Na2Cd2F4BrCl (I4mm)

This crystal was modelled from RbCdF2Cl (P4mm; itself a constructed crystal) by replacing 50% of the Cl by Br in an ordered pattern, then replacing Rb by Na.

Our DFT code relaxed the cell in r2SCAN, with our DFT code's soft PAW datasets, plane waves to 500 eV, Gaussian smearing of 0.02 eV. That geometry also served for the hybrid HSE06 (VASP). A copy was also relaxed with PBEsol (our DFT code).

Computing times, on virtual CPUs of a shared AMD EPYC server
Method | k-points | One run
r2SCAN (our DFT code) | 4×4×4 | 38 s on 1 CPU
PBEsol (our DFT code) | 4×4×4 | 25 s on 1 CPU
r2SCAN+D4 (our DFT code) | 4×4×4 | 24 s on 1 CPU
Hartree-Fock (VASP) | 2×2×2 | not given
HSE06 (VASP) | 2×2×2 | not given
HSE06+BSE (VASP) | 4×4×4 | not given
One run is the wall time to compute the 10-atom cell from scratch, at fixed geometry with those k-points, plus any analysis of its bands, orbitals and charges, which differs between methods. The time of a method with +BSE in its name includes its semilocal bands and screening, but not the run whose gap it borrows.

The formation energy's elemental references include the Br2 molecule.

The crystal is tetragonal (I4mm). Its primitive cell in POSCAR format:
Na2Cd2F4BrCl
1.0
-4.0525 4.0525 0
-4.0525 -4.0525 0
4.0525 0 6.0434
F Br Cl Na Cd
4 1 1 2 2
Direct
0.8728 0.8765 0.2493
0.3765 0.3728 0.2493
0.3765 0.8765 0.2493
0.8728 0.3728 0.2493
0.4031 0.9031 0.8063
0.9025 0.4025 0.8051
0.0245 0.0245 0.049
0.5245 0.5245 0.049
0.1924 0.6924 0.3848
0.7005 0.2005 0.4009

Na has 4 F at 2.36 Å.

Property | r2SCAN | HSE06 | PBEsol
Band gap (eV) | 3.39 | 4.26 | 2.74
Formation energy (eV/atom) | −2.273 | n/a | −2.020
Volume per atom (Å³) | 19.85 | n/a | 19.74
Bulk modulus (GPa) | n/a | n/a | 32
Harmonic-mean electron mass (m_e) | 0.423 | n/a | 0.392
Mean electronic permittivity | 2.47 | n/a | 2.66

In r2SCAN the gap is indirect; the valence edge is mainly Br p and Cl p; the conduction edge is mainly Cd s and Na s. Hartree-Fock typically makes a semiconductor's gap 5.9 eV too wide. Hartree-Fock in the program VASP disagrees on the band gap, giving 11.53 eV. Excitons were added by the Bethe-Salpeter equation (HSE06+BSE, in VASP), on PBEsol bands moved rigidly to the gap of HSE06. The equation's k-mesh and limited bands can put its refractive index 5% off, or 10% near the absorption edge. HSE06's gap is often 1 to 3 eV too narrow in a wide-gap crystal, and about 1 eV in a thin film, which puts the excitons too low by as much, and an index up to 15% too high. In HSE06+BSE, the mean refractive index at 589 nm is 1.77.

At 0 K, r2SCAN finds no imaginary vibration at the zone centre.